Relaxed point defects in ZnBeTe2 (Pna21)

Each is one defect in a periodic cell, named by the atoms that it adds and removes. Nearby atoms may have rearranged, and its site needn't be the most stable one. Unless it was free, the lattice is the bulk crystal's, which may come from another functional.

One Te vacancy (Be12Te23Zn12, charge +2), relaxed in r2SCAN:
47
Lattice="-7.162 0 6.8387 0 -8.3064 6.8387 7.162 8.3064 6.8387" pbc="T T T"
Te 0.549 0.89 2.414
Be -0.575 -1.072 3.389
Te -0.533 -0.9 5.868
Te 3.114 5.097 5.902
Te -0.691 -5.34 6.073
Te 2.911 1.145 6.097
Te -4.243 1.157 6.053
Te -0.649 3.022 6.089
Zn 0.614 -3.156 6.186
Zn -2.993 -1.032 6.79
Be 0.59 1.046 6.843
Be 4.171 3.104 6.86
Te -3.104 -5.069 9.266
Te 0.527 0.939 9.296
Te -3.093 3.169 9.29
Te 4.066 3.205 9.304
Te -2.937 -1.139 9.441
Te 0.666 5.301 9.443
Te -6.497 -3.047 9.503
Te 4.242 -1.096 9.496
Te 4.26 7.175 9.485
Be 3.01 5.195 10.232
Zn -4.213 -7.286 10.257
Be -4.149 -3.112 10.269
Zn -4.228 1.018 10.329
Zn 2.951 1.062 10.342
Zn -0.597 3.15 10.28
Zn 6.509 3.076 10.253
Zn -0.908 -5.678 10.407
Be 3.587 -3.152 10.435
Be -0.881 -0.572 10.417
Te -4.009 -3.21 12.717
Te -0.523 -0.912 12.728
Te 3.074 5.091 12.692
Te -0.484 7.353 12.698
Te 2.911 1.137 12.939
Te -0.662 3.027 12.909
Be -6.564 -7.283 13.633
Zn 0.631 -3.096 13.643
Be 4.132 3.123 13.644
Be -3.002 -5.211 13.674
Zn -2.968 -1.007 13.712
Zn 4.252 -1.003 13.701
Be 0.582 1.071 13.682
Zn 0.63 5.181 13.679
Te 0.519 0.947 16.124
Be -0.544 -1.033 17.079

One Te vacancy (Be12Te23Zn12, charge -2), relaxed in r2SCAN:
47
Lattice="-7.162 0 6.8387 0 -8.3064 6.8387 7.162 8.3064 6.8387" pbc="T T T"
Be -0.253 -0.981 3.602
Zn 1.688 0.353 3.551
Te -0.699 -5.14 5.903
Te 3.067 5.153 5.884
Te -0.537 -0.909 6.025
Te 2.835 1.161 6.045
Te -0.659 3.006 6.017
Te -4.264 1.209 6.112
Be 0.547 -6.993 6.814
Be 4.097 3.133 6.794
Zn 0.674 -3.058 6.931
Be 0.549 1.129 6.95
Zn -3.009 -0.993 6.951
Zn 0.117 -6.206 8.961
Te -2.815 -5.151 9.29
Te 4.038 3.241 9.269
Te 0.48 0.94 9.387
Te -3.199 3.148 9.354
Te 0.638 -3.134 9.539
Te -6.391 -3.017 9.503
Te 4.274 -1.11 9.493
Te 0.688 5.324 9.519
Te -3.025 -1.057 9.557
Te 4.466 7.25 9.55
Zn 6.525 3.153 10.134
Be -3.991 -3.188 10.218
Be 2.997 -3.113 10.213
Zn -4.091 -7.201 10.292
Be -0.62 -1.103 10.253
Zn 2.949 1.026 10.277
Zn -0.745 3.138 10.252
Be 3.074 5.264 10.262
Te -4.057 -3.218 12.714
Te -0.525 -0.928 12.736
Te 3.069 5.135 12.723
Te 2.917 1.166 12.924
Te -0.68 3.082 12.927
Zn 0.564 -3.171 13.688
Zn -3.007 -0.977 13.67
Zn 4.227 -1.007 13.749
Be 0.566 1.072 13.667
Be 4.151 3.154 13.693
Zn 0.617 5.274 13.702
Be -2.924 -5.149 13.764
Te 0.576 0.961 16.135
Be -0.549 -0.999 17.127
Te -0.482 -0.803 19.62

One Te vacancy (Be12Te23Zn12, charge +1, atomic moments summing to 0.4 μB), relaxed in r2SCAN:
47
Lattice="-7.162 0 6.8387 0 -8.3064 6.8387 7.162 8.3064 6.8387" pbc="T T T"
Te 0.522 0.955 2.459
Be -0.574 -1.043 3.397
Te -0.525 -0.935 5.892
Te 3.093 5.089 5.883
Te -0.654 3.013 5.99
Te -0.703 -5.353 6.084
Te -4.25 1.141 6.058
Te 2.906 1.136 6.081
Zn 0.582 -3.179 6.525
Zn -2.979 -1.03 6.831
Be 0.57 1.056 6.817
Be 4.162 3.099 6.842
Te -3.048 -5.083 9.307
Te 0.51 0.901 9.288
Te -3.1 3.164 9.269
Te 4.069 3.203 9.298
Te -6.507 -3.028 9.489
Te -2.935 -1.174 9.469
Te 4.217 -1.128 9.474
Te 0.658 5.28 9.47
Te 4.25 7.166 9.496
Zn -0.496 -5.006 10.138
Be 3.004 5.185 10.246
Zn -4.199 -7.267 10.259
Be -4.173 -3.155 10.258
Zn -4.222 1 10.292
Zn 2.948 1.052 10.316
Zn -0.627 3.119 10.258
Zn 6.531 3.104 10.271
Be 3.427 -3.17 10.385
Be -0.812 -0.73 10.382
Te -4.072 -3.231 12.731
Te -0.508 -0.959 12.72
Te 3.074 5.091 12.705
Te -0.495 7.346 12.706
Te 2.902 1.136 12.935
Te -0.668 3.013 12.894
Be -2.984 -5.215 13.642
Be -6.567 -7.295 13.685
Zn 0.615 -3.166 13.672
Zn -2.968 -1.033 13.675
Zn 4.24 -1.019 13.71
Be 0.566 1.05 13.678
Be 4.115 3.122 13.692
Zn 0.625 5.172 13.679
Te 0.501 0.936 16.132
Be -0.57 -1.057 17.086

One Te vacancy (Be12Te23Zn12, charge -1, atomic moments summing to 0.5 μB), relaxed in r2SCAN:
47
Lattice="-7.162 0 6.8387 0 -8.3064 6.8387 7.162 8.3064 6.8387" pbc="T T T"
Zn 1.871 0.653 3.384
Be -0.316 -0.993 3.558
Te 3.066 5.137 5.883
Te -0.678 -5.159 5.992
Te -0.511 -0.895 5.974
Te 2.834 1.152 6.016
Te -0.662 3.002 6.013
Te -4.263 1.187 6.12
Be 4.104 3.122 6.79
Zn 0.703 -3.035 6.904
Zn -2.991 -1.014 6.918
Be 0.559 1.131 6.933
Zn -0.003 -6.002 9.18
Te -2.818 -5.181 9.296
Te 4.069 3.223 9.278
Te 0.481 0.934 9.369
Te -3.212 3.12 9.356
Te 0.618 -3.148 9.52
Te -6.367 -2.999 9.5
Te -3.045 -1.059 9.538
Te 4.266 -1.131 9.497
Te 0.677 5.309 9.514
Te 4.441 7.231 9.552
Be -3.984 -3.182 10.242
Be 2.987 -3.132 10.22
Zn 6.548 3.158 10.189
Zn -4.133 -7.234 10.283
Be -0.646 -1.071 10.269
Zn 2.948 1.02 10.276
Zn -0.744 3.123 10.266
Be 3.06 5.223 10.263
Te -4.041 -3.226 12.714
Te -0.53 -0.929 12.737
Te 3.075 5.114 12.724
Te -0.488 7.483 12.791
Te 2.92 1.153 12.924
Te -0.677 3.068 12.932
Be -6.602 -7.05 13.659
Zn 0.568 -3.171 13.68
Zn -3.006 -0.983 13.673
Zn 4.217 -1.019 13.747
Be 0.57 1.068 13.664
Be 4.145 3.132 13.695
Zn 0.617 5.256 13.691
Be -2.931 -5.169 13.759
Te 0.558 0.965 16.137
Be -0.553 -1.01 17.124

One Te vacancy (Be12Te23Zn12, charge -3, atomic moments summing to 0.5 μB), relaxed in r2SCAN:
47
Lattice="-7.162 0 6.8387 0 -8.3064 6.8387 7.162 8.3064 6.8387" pbc="T T T"
Zn 0.211 0.879 2.082
Be 0.289 -0.697 3.706
Te 3.036 5.138 5.878
Te -0.681 -5.116 5.998
Te -0.435 -0.85 5.985
Te -0.694 3.023 6.025
Te 2.907 1.215 6.172
Zn -2.953 -0.951 6.836
Be 4.136 3.193 6.868
Zn 0.687 -3.015 6.991
Be 0.558 1.181 6.964
Te -2.876 -5.159 9.293
Te 4.035 3.289 9.321
Te 0.472 1.031 9.397
Te -3.304 3.086 9.358
Te -6.373 -2.874 9.494
Te -2.862 -1.127 9.477
Te 4.201 -1.125 9.494
Te 0.545 5.31 9.495
Te 4.206 7.173 9.507
Te 0.609 -3.082 9.583
Zn -4.169 -7.226 10.197
Be -4.004 -3.205 10.17
Be 2.931 -3.137 10.226
Zn 6.527 3.308 10.232
Be 2.901 5.264 10.236
Be -0.521 -1.053 10.251
Zn 2.934 1.068 10.286
Zn -0.845 3.154 10.253
Zn -4.869 0.459 10.474
Te -4.064 -3.211 12.698
Te -0.53 -0.889 12.745
Te 3.053 5.159 12.707
Te -4.291 -7.114 12.868
Te 2.892 1.201 12.923
Te -0.684 3.13 12.93
Be -6.655 -7.089 13.593
Be -2.978 -5.183 13.743
Zn 0.539 -3.163 13.673
Zn -3.006 -0.998 13.684
Be 0.539 1.122 13.687
Be 4.137 3.179 13.717
Zn 0.609 5.342 13.694
Zn 4.133 -1.002 13.765
Te 0.458 1.045 16.143
Be -0.633 -0.985 17.073
Te -0.578 -0.829 19.523

One Be vacancy (Be11Te24Zn12, charge -2), relaxed in r2SCAN:
47
Lattice="-7.162 0 6.8387 0 -8.3064 6.8387 7.162 8.3064 6.8387" pbc="T T T"
Te 0.499 0.907 2.413
Be -0.536 -1.007 3.443
Te -0.495 -0.94 5.901
Te 3.088 5.095 5.866
Te -0.677 -5.302 6.086
Te 2.921 1.139 6.081
Te -4.261 1.178 6.079
Te -0.632 3.025 6.071
Zn 0.562 -3.162 6.814
Zn -2.973 -0.934 6.812
Be 0.581 1.041 6.837
Be 4.16 3.113 6.835
Te -3.073 -5.09 9.279
Te 0.503 0.935 9.303
Te -3.083 3.195 9.286
Te 4.078 3.218 9.296
Te 0.653 -3.053 9.489
Te -6.504 -3.016 9.47
Te 4.24 -1.151 9.468
Te -2.912 -1.128 9.483
Te 0.665 5.271 9.476
Te 4.269 7.17 9.476
Be -4.154 -3.125 10.228
Be 2.998 -3.137 10.237
Be -0.575 -1.076 10.246
Zn -4.171 -7.276 10.335
Zn -0.596 -5.296 10.254
Zn -4.297 1.014 10.262
Zn 2.958 1.027 10.274
Zn -0.64 3.113 10.276
Zn 6.53 3.145 10.347
Be 3.016 5.209 10.256
Te -4.088 -3.231 12.697
Te -0.501 -0.947 12.717
Te 3.063 5.139 12.71
Te -0.494 7.381 12.671
Te 2.919 1.148 12.909
Te -0.654 3.016 12.917
Be -2.983 -5.235 13.626
Be 4.186 3.179 13.627
Zn 0.581 5.261 13.644
Zn 0.639 -3.129 13.68
Zn -2.97 -1.056 13.667
Zn 4.296 -1.03 13.657
Be 0.585 1.045 13.696
Te 0.506 0.943 16.144
Be -0.591 -1.086 17.115

One Be vacancy (Be11Te24Zn12, charge -1, atomic moments summing to 0.7 μB), relaxed in r2SCAN:
47
Lattice="-7.162 0 6.8387 0 -8.3064 6.8387 7.162 8.3064 6.8387" pbc="T T T"
Te 0.502 0.902 2.39
Be -0.541 -0.997 3.442
Te -0.518 -0.945 5.9
Te 3.082 5.092 5.867
Te -0.666 -5.299 6.045
Te 2.909 1.142 6.081
Te -4.252 1.178 6.059
Te -0.653 3.02 6.071
Zn 0.588 -3.161 6.83
Zn -2.984 -0.971 6.844
Be 0.57 1.043 6.847
Be 4.156 3.116 6.837
Te -3.06 -5.087 9.284
Te 0.499 0.938 9.306
Te -3.09 3.2 9.294
Te 4.086 3.217 9.299
Te 0.65 -3.052 9.491
Te -6.494 -3.008 9.469
Te -2.916 -1.125 9.491
Te 4.239 -1.144 9.471
Te 0.672 5.278 9.481
Te 4.266 7.18 9.48
Be -4.145 -3.116 10.234
Be 2.998 -3.13 10.239
Be -0.577 -1.071 10.248
Zn -4.184 -7.255 10.3
Zn -0.578 -5.293 10.262
Zn -4.301 1.019 10.27
Zn 2.952 1.025 10.272
Zn -0.64 3.117 10.27
Zn 6.551 3.142 10.298
Be 3.018 5.208 10.253
Te -4.089 -3.213 12.7
Te -0.507 -0.95 12.714
Te 3.082 5.115 12.71
Te -0.472 7.393 12.672
Te 2.921 1.128 12.91
Te -0.661 3.016 12.911
Be -3.007 -5.204 13.655
Zn 0.634 -3.128 13.683
Zn -2.964 -1.037 13.676
Zn 4.298 -1.045 13.662
Be 0.582 1.041 13.684
Be 4.176 3.124 13.656
Zn 0.59 5.237 13.657
Te 0.508 0.937 16.129
Be -0.595 -1.075 17.107

One interstitial Te atom (Be12Te25Zn12, charge -2), loosely relaxed in r2SCAN:
49
Lattice="-7.162 0 6.8387 0 -8.3064 6.8387 7.162 8.3064 6.8387" pbc="T T T"
Te 0.442 0.863 2.461
Be -0.518 -1.113 3.395
Te 3.109 5.144 5.765
Te -0.484 -0.966 5.87
Te -4.224 1.053 6.018
Te -0.607 -5.341 6.103
Te 2.855 1.214 6.101
Te -0.684 3.072 6.131
Be 4.189 3.193 6.785
Zn 0.635 -3.125 6.924
Zn -2.904 -1.039 6.933
Be 0.495 1.079 6.855
Te -3.634 2.874 9.227
Te 4.35 3.269 9.246
Te 0.055 1.041 9.261
Te -3.044 -5.152 9.358
Te 4.431 7.236 9.36
Te -6.462 -3.134 9.481
Te 0.61 -2.994 9.547
Te -2.967 -1.277 9.562
Te 3.519 -0.456 9.557
Te 1.386 5.094 9.585
Be 3.116 -2.872 10.148
Zn -4.151 -7.368 10.234
Zn 2.432 1.699 10.239
Zn -1.167 3.105 10.231
Zn -0.584 -5.205 10.334
Be -4.166 -3.231 10.323
Be -0.638 -1.056 10.336
Be 3.569 5.246 10.275
Zn -4.35 0.748 10.372
Te 3.239 5.092 12.741
Te -0.417 7.305 12.673
Te -4.078 -3.218 12.785
Te -0.556 -0.975 12.811
Te 2.877 1.252 12.897
Te -0.66 3.001 12.86
Zn 4.232 -0.98 13.492
Zn 0.706 5.131 13.634
Be -6.54 -7.34 13.686
Be -3.072 -5.273 13.722
Be 0.567 1.02 13.68
Be 4.203 3.104 13.742
Zn 0.744 -3.108 13.861
Zn -3.06 -0.952 13.918
Te 0.58 0.766 16.118
Te -1.701 -2.841 16.21
Be -0.067 -1.403 17.104
Zn -0.478 2.922 17.14

One interstitial Te atom (Be12Te25Zn12, charge -1, atomic moments summing to 0.6 μB), loosely relaxed in r2SCAN:
49
Lattice="-7.162 0 6.8387 0 -8.3064 6.8387 7.162 8.3064 6.8387" pbc="T T T"
Te 0.416 0.909 2.481
Be -0.514 -1.082 3.436
Te 3.105 5.121 5.77
Te -0.457 -0.94 5.916
Te -4.204 1.065 6.049
Te -0.592 -5.333 6.112
Te 2.872 1.232 6.051
Te -0.673 3.077 6.171
Be 4.204 3.164 6.775
Zn 0.636 -3.123 6.931
Zn -2.886 -1.042 6.934
Be 0.54 1.093 6.908
Te 3.116 -0.824 9.15
Te -3.504 2.984 9.241
Te -3.107 -5.17 9.323
Te 0.176 1.12 9.348
Te 4.284 3.155 9.262
Te 4.41 7.179 9.411
Te -6.475 -3.089 9.509
Te 0.446 -3.105 9.563
Te -2.97 -1.207 9.561
Te 1.291 5.131 9.572
Be 2.873 -3.132 10.157
Zn -4.147 -7.374 10.263
Be -4.167 -3.212 10.28
Be -0.635 -1.026 10.312
Zn -4.371 0.859 10.316
Zn 2.653 1.413 10.312
Zn 6.669 2.989 10.331
Zn -1.001 3.32 10.253
Be 3.508 5.159 10.305
Zn -0.723 -5.259 10.391
Te -4.091 -3.265 12.72
Te -0.369 7.34 12.733
Te -0.492 -0.957 12.778
Te 3.234 5.073 12.757
Te 2.949 1.166 12.901
Te -0.623 3.037 12.874
Zn 4.289 -1.05 13.554
Zn -2.995 -1.001 13.621
Be -6.518 -7.303 13.722
Be -3.049 -5.25 13.705
Be 0.605 1.041 13.662
Be 4.225 3.08 13.718
Zn 0.724 5.153 13.688
Zn 0.745 -3.097 13.832
Te 0.595 0.859 16.114
Te -1.707 -2.536 16.306
Be -0.003 -1.234 17.175

One interstitial Zn atom (Be12Te24Zn13, charge +2), loosely relaxed in r2SCAN:
49
Lattice="-7.162 0 6.8387 0 -8.3064 6.8387 7.162 8.3064 6.8387" pbc="T T T"
Te 0.509 0.935 2.455
Be -0.591 -1.044 3.388
Te -0.479 -0.951 5.872
Te 3.092 5.084 5.867
Te -0.626 3.057 6.037
Te -0.658 -5.29 6.07
Te -4.234 1.144 6.055
Te 2.947 1.146 6.084
Zn -2.965 -1.151 6.812
Be 0.635 1.052 6.789
Be 4.169 3.123 6.839
Zn 0.632 -3.159 6.881
Zn -1.923 1.081 7.802
Te -3.095 -5.098 9.291
Te 0.437 0.953 9.281
Te -3.068 3.213 9.31
Te 4.066 3.223 9.297
Te -6.526 -3.017 9.501
Te 0.65 -3.033 9.508
Te -2.913 -1.143 9.51
Te 4.251 -1.137 9.484
Te 0.672 5.309 9.505
Te 4.256 7.156 9.47
Zn -4.194 -7.31 10.194
Zn -0.652 -5.218 10.212
Be -4.216 -3.17 10.241
Be 3.009 5.201 10.247
Be 2.957 -3.043 10.285
Be -0.566 -1.083 10.296
Zn -4.252 1.025 10.315
Zn 3.092 1.046 10.323
Zn 6.532 3.107 10.274
Zn -0.592 3.189 10.345
Te -4.094 -3.182 12.694
Te -0.5 -0.942 12.733
Te 3.061 5.06 12.705
Te -0.493 7.378 12.723
Te 2.904 1.137 12.923
Te -0.654 3.026 12.942
Be -3.018 -5.118 13.635
Be -6.604 -7.26 13.696
Zn 0.676 -3.071 13.728
Zn -2.941 -1.027 13.692
Zn 4.22 -1.033 13.67
Be 0.572 1.048 13.689
Be 4.165 3.1 13.672
Zn 0.606 5.206 13.707
Te 0.5 0.945 16.146
Be -0.568 -1.035 17.11

One interstitial Be atom (Be13Te24Zn12, charge +1, atomic moments summing to 0.5 μB), loosely relaxed in r2SCAN:
49
Lattice="-7.162 0 6.8387 0 -8.3064 6.8387 7.162 8.3064 6.8387" pbc="T T T"
Te 0.474 0.922 2.443
Be -0.589 -1.065 3.402
Te -0.509 -0.953 5.865
Te 3.082 5.081 5.907
Te -0.683 -5.325 6.056
Te -4.266 1.117 6.062
Te 2.895 1.141 6.064
Te -0.665 2.999 6.072
Zn 0.526 -3.147 6.814
Zn -2.963 -1.057 6.819
Be 0.569 1.021 6.836
Be 4.159 3.097 6.836
Te -3.125 -5.122 9.278
Te 0.482 0.914 9.281
Te -3.083 3.167 9.325
Te 4.068 3.207 9.286
Te 0.617 -3.086 9.501
Te -6.538 -3.044 9.479
Te -2.906 -1.152 9.463
Te 4.278 -1.108 9.524
Te 0.661 5.267 9.481
Te 4.242 7.154 9.496
Be -4.191 -3.111 10.034
Zn -4.234 -7.306 10.249
Be -0.585 -1.065 10.243
Be 3.003 5.176 10.244
Zn -0.704 -5.257 10.281
Be 2.992 -3.136 10.335
Zn -4.265 0.954 10.272
Zn 2.91 1.074 10.273
Zn -0.574 3.101 10.289
Zn 6.514 3.073 10.259
Te -4.075 -3.233 12.677
Te -0.487 -0.972 12.696
Te 3.073 5.073 12.7
Te -0.507 7.343 12.708
Te 2.905 1.114 12.902
Te -0.668 2.999 12.908
Be -6.596 -7.286 13.667
Be -2.995 -5.26 13.666
Zn 0.625 -3.145 13.691
Zn 4.218 -1.037 13.706
Zn -2.901 -0.949 13.671
Be 0.579 1.03 13.66
Be 4.13 3.096 13.652
Zn 0.623 5.171 13.675
Be -4.151 -3.012 15.05
Te 0.5 0.927 16.114
Be -0.507 -1.052 17.101

Te in place of one Zn atom (Be12Te25Zn11, charge +2), loosely relaxed in r2SCAN:
48
Lattice="-7.162 0 6.8387 0 -8.3064 6.8387 7.162 8.3064 6.8387" pbc="T T T"
Te 0.529 0.938 2.433
Be -0.585 -1.031 3.344
Te -0.603 -0.682 5.805
Te 3.084 5.088 5.866
Te -0.824 -5.583 5.964
Te -4.275 1.167 6.048
Te 2.942 1.166 6.06
Te -0.668 3.03 6.067
Te 0.59 -3.163 6.81
Be 4.179 3.132 6.83
Zn -3.054 -1.017 6.856
Be 0.657 1.114 6.879
Te -3.09 -5.108 9.272
Te 0.513 0.969 9.292
Te -3.073 3.213 9.301
Te 4.061 3.219 9.284
Te -6.482 -3.017 9.55
Te -2.912 -1.11 9.462
Te 4.268 -1.12 9.503
Te 0.669 5.29 9.482
Te 4.249 7.174 9.468
Te 0.654 -3.002 9.702
Zn 6.526 3.089 10.144
Zn -4.221 -7.292 10.249
Be -4.11 -3.11 10.193
Be -0.616 -0.957 10.248
Be 3.01 5.198 10.235
Zn -0.676 -5.28 10.273
Be 3.092 -3.109 10.259
Zn -4.202 1.045 10.269
Zn 2.957 1.034 10.265
Zn -0.612 3.144 10.278
Te -3.758 -3.201 12.639
Te -0.494 -0.935 12.7
Te 3.097 5.089 12.698
Te -0.506 7.298 12.718
Te 2.88 1.115 12.891
Te -0.654 3.024 12.905
Be -6.557 -7.375 13.678
Be -2.983 -5.253 13.716
Zn 0.653 -3.099 13.704
Zn 4.2 -1.029 13.671
Zn -2.9 -0.93 13.746
Be 0.57 1.06 13.654
Be 4.055 3.079 13.67
Zn 0.65 5.148 13.717
Te 0.513 0.92 16.103
Be -0.554 -1.057 17.086

Te in place of one Be atom (Be11Te25Zn12, charge +2), loosely relaxed in r2SCAN:
48
Lattice="-7.162 0 6.8387 0 -8.3064 6.8387 7.162 8.3064 6.8387" pbc="T T T"
Te 0.512 0.959 2.798
Be -0.622 -1.133 3.441
Te 3.07 5.049 5.838
Te -0.862 -4.914 5.934
Te -0.491 -0.922 5.891
Te -3.751 1.122 5.958
Te 2.92 1.132 6.095
Te -0.588 3.094 6.087
Be 0.588 1.08 6.839
Be 4.149 3.103 6.831
Zn 0.73 -3.006 6.892
Zn -2.886 -1.181 6.931
Te -3.096 -5.089 9.27
Te 0.499 0.948 9.279
Te -3.066 3.222 9.297
Te 4.029 3.203 9.276
Te 4.223 -1.145 9.448
Te -6.487 -3.013 9.477
Te 0.676 -2.996 9.492
Te -2.9 -1.16 9.52
Te 0.659 5.265 9.465
Te 4.246 7.135 9.465
Zn 6.485 3.134 10.124
Zn -4.176 -7.302 10.174
Be 3.017 -3.12 10.237
Be 2.98 5.18 10.219
Zn -0.69 -5.053 10.314
Be -4.158 -3.13 10.257
Be -0.553 -1.03 10.256
Zn -4.059 1.04 10.328
Zn 2.939 1.007 10.257
Zn -0.612 3.102 10.271
Te -0.754 7.028 12.596
Te -4.057 -3.238 12.699
Te -0.505 -0.939 12.712
Te 3.007 5.124 12.682
Te 2.89 1.146 12.901
Te -0.684 2.951 12.908
Te -6.554 -7.239 13.636
Be -2.892 -5.106 13.712
Zn 0.668 -3.056 13.685
Zn 4.029 -1.057 13.708
Zn -2.95 -1.043 13.666
Be 0.565 1.018 13.693
Be 4.022 3.149 13.672
Zn 0.606 5.06 13.715
Te 0.5 0.933 16.181
Be -0.612 -1.1 16.986

Te in place of one Be atom (Be11Te25Zn12, charge +1, atomic moments summing to 0.6 μB), loosely relaxed in r2SCAN:
48
Lattice="-7.162 0 6.8387 0 -8.3064 6.8387 7.162 8.3064 6.8387" pbc="T T T"
Te 0.447 0.868 2.894
Be -0.651 -1.206 3.498
Te -0.955 -4.883 5.836
Te 3.101 5.065 5.837
Te -0.479 -0.93 5.935
Te -3.736 1.077 5.877
Te 2.941 1.113 6.118
Te -0.559 3.124 6.13
Be 0.596 1.086 6.845
Be 4.15 3.102 6.825
Zn 0.679 -3.058 6.88
Zn -2.905 -1.196 6.918
Te -3.087 -5.106 9.252
Te 0.477 0.923 9.289
Te -3.101 3.168 9.282
Te 4.015 3.187 9.268
Te -6.491 -3.028 9.441
Te 4.244 7.095 9.436
Te 0.659 -3.052 9.491
Te -2.923 -1.172 9.514
Te 4.227 -1.171 9.468
Te 0.638 5.261 9.481
Zn -4.18 -7.332 10.112
Zn 6.5 3.114 10.07
Be -4.169 -3.159 10.246
Be 3.008 -3.152 10.231
Zn 2.924 0.987 10.247
Be 2.963 5.167 10.222
Be -0.572 -1.073 10.25
Zn -4.136 1.003 10.345
Zn -0.645 3.09 10.266
Zn -0.687 -5.127 10.356
Te -0.601 7.281 12.631
Te -4.074 -3.279 12.699
Te -0.514 -0.941 12.706
Te 2.968 5.117 12.682
Te 2.881 1.122 12.889
Te -0.682 2.994 12.903
Zn 4.167 -1.048 13.649
Be 3.988 3.145 13.647
Be -2.871 -5.165 13.679
Zn 0.705 -3.028 13.703
Zn -2.948 -1.084 13.686
Be 0.554 1.033 13.665
Zn 0.542 5.187 13.654
Te -6.293 -6.724 13.877
Te 0.495 0.911 16.134
Be -0.608 -1.095 17.044

Zn in place of one Te atom (Be12Te23Zn13, charge +2), relaxed in r2SCAN:
48
Lattice="-7.162 0 6.8387 0 -8.3064 6.8387 7.162 8.3064 6.8387" pbc="T T T"
Te 0.559 0.916 2.419
Be -0.581 -1.058 3.394
Te -0.536 -0.914 5.88
Te 3.102 5.1 5.869
Te -0.687 -5.323 6.079
Te -4.241 1.144 6.054
Te 2.918 1.133 6.079
Te -0.642 3.029 6.067
Zn 0.607 -3.143 6.422
Zn -2.995 -1.041 6.814
Be 0.591 1.04 6.82
Be 4.161 3.1 6.842
Te -3.086 -5.067 9.279
Te 0.502 0.919 9.284
Te -3.098 3.171 9.273
Te 4.067 3.216 9.293
Te -6.501 -3.023 9.491
Te -2.923 -1.16 9.457
Te 4.23 -1.088 9.475
Te 0.66 5.295 9.463
Te 4.255 7.181 9.481
Zn 0.805 -2.948 9.55
Be 3.009 5.199 10.238
Zn -4.212 -7.281 10.261
Zn -0.776 -5.469 10.329
Be -4.173 -3.116 10.263
Zn -4.203 1.011 10.301
Zn 2.941 1.078 10.317
Zn -0.617 3.144 10.282
Zn 6.522 3.107 10.252
Be 3.396 -3.137 10.355
Be -0.776 -0.758 10.357
Te -4.045 -3.223 12.726
Te -0.508 -0.941 12.715
Te 3.073 5.093 12.693
Te -0.492 7.356 12.708
Te 2.909 1.146 12.928
Te -0.669 3.026 12.902
Be -6.564 -7.276 13.638
Be -3.004 -5.214 13.655
Zn 0.643 -3.112 13.679
Zn -2.961 -1.028 13.686
Zn 4.237 -0.999 13.691
Be 0.58 1.064 13.668
Be 4.133 3.129 13.652
Zn 0.629 5.181 13.68
Te 0.507 0.953 16.119
Be -0.546 -1.038 17.099

Zn in place of one Te atom (Be12Te23Zn13, charge -2), relaxed in r2SCAN:
48
Lattice="-7.162 0 6.8387 0 -8.3064 6.8387 7.162 8.3064 6.8387" pbc="T T T"
Zn 0.262 0.771 1.949
Be -0.177 -1.042 3.485
Zn 1.278 0.865 4.028
Te 3.071 5.132 5.848
Te -0.662 -5.243 5.959
Te -0.543 -0.956 5.972
Te -4.265 1.146 6.055
Te 2.831 1.143 6.127
Te -0.702 3.043 6.12
Be 4.113 3.143 6.796
Zn 0.656 -3.119 6.878
Zn -3.014 -1.022 6.972
Be 0.511 1.082 6.973
Te -2.813 -5.145 9.299
Te -3.221 3.152 9.344
Te 4.093 3.223 9.268
Te -6.381 -3.105 9.443
Te 4.277 -1.103 9.441
Te 0.453 0.99 9.392
Te 0.684 -2.918 9.499
Te 0.725 5.281 9.469
Te 4.484 7.202 9.494
Te -3.029 -1.042 9.565
Zn -0.053 -5.407 10.175
Be -3.994 -3.174 10.176
Be 3.038 -3.09 10.192
Be -0.673 -1.029 10.236
Zn 6.578 3.105 10.188
Zn -0.771 3.182 10.23
Be 3.107 5.24 10.24
Zn -4.055 -7.258 10.264
Zn 2.946 1.037 10.259
Te -4.079 -3.243 12.672
Te -0.53 -0.938 12.72
Te 3.098 5.097 12.703
Te 2.933 1.148 12.905
Te -0.687 3.039 12.894
Be -6.653 -7.246 13.499
Zn -3.007 -1.048 13.638
Be 0.576 1.055 13.649
Zn 0.625 5.225 13.641
Zn 0.609 -3.136 13.685
Zn 4.26 -1.026 13.699
Be 4.199 3.121 13.683
Be -3.027 -5.171 13.76
Te 0.604 0.926 16.102
Be -0.541 -1.066 16.993
Te -0.517 -0.954 19.419

Zn in place of one Te atom (Be12Te23Zn13, charge -4), relaxed in r2SCAN:
48
Lattice="-7.162 0 6.8387 0 -8.3064 6.8387 7.162 8.3064 6.8387" pbc="T T T"
Zn 0.271 0.436 2.038
Zn 2.151 1.076 3.284
Be -0.583 -0.967 3.46
Te -0.494 -0.911 5.922
Te 3.113 5.116 5.869
Te -0.637 -5.272 6.048
Te -4.207 1.184 6.029
Te -0.636 3.034 6.019
Te 2.92 1.194 6.083
Zn 0.623 -3.085 6.916
Be 0.593 1.103 6.87
Be 4.145 3.114 6.879
Zn -2.922 -0.964 6.956
Te -3.025 -5.022 9.293
Te 0.499 0.941 9.33
Te -3.103 3.212 9.294
Te 4.094 3.252 9.331
Te 0.707 -3.049 9.533
Te -6.528 -2.946 9.514
Te 4.263 -1.104 9.47
Te 0.641 5.236 9.498
Te 4.218 7.138 9.521
Te -2.891 -1.053 9.557
Zn -0.113 -5.847 10.017
Zn -4.1 -7.197 10.237
Be -4.14 -3.068 10.19
Be 3.033 -3.109 10.203
Be -0.539 -1.115 10.228
Zn 2.956 1.056 10.257
Zn -0.707 3.09 10.264
Zn 6.622 3.15 10.264
Be 2.96 5.214 10.274
Te -4.081 -3.192 12.697
Te -0.489 -0.945 12.728
Te 3.091 5.139 12.737
Te 2.938 1.157 12.917
Te -0.646 3.046 12.94
Be -6.522 -7.212 13.697
Be -2.944 -5.15 13.695
Zn 0.63 -3.169 13.687
Zn -2.991 -0.974 13.654
Zn 4.267 -1.025 13.732
Be 0.59 1.042 13.691
Be 4.176 3.154 13.713
Zn 0.62 5.275 13.726
Te 0.542 0.906 16.133
Be -0.575 -1.089 17.052
Te -0.489 -0.901 19.481
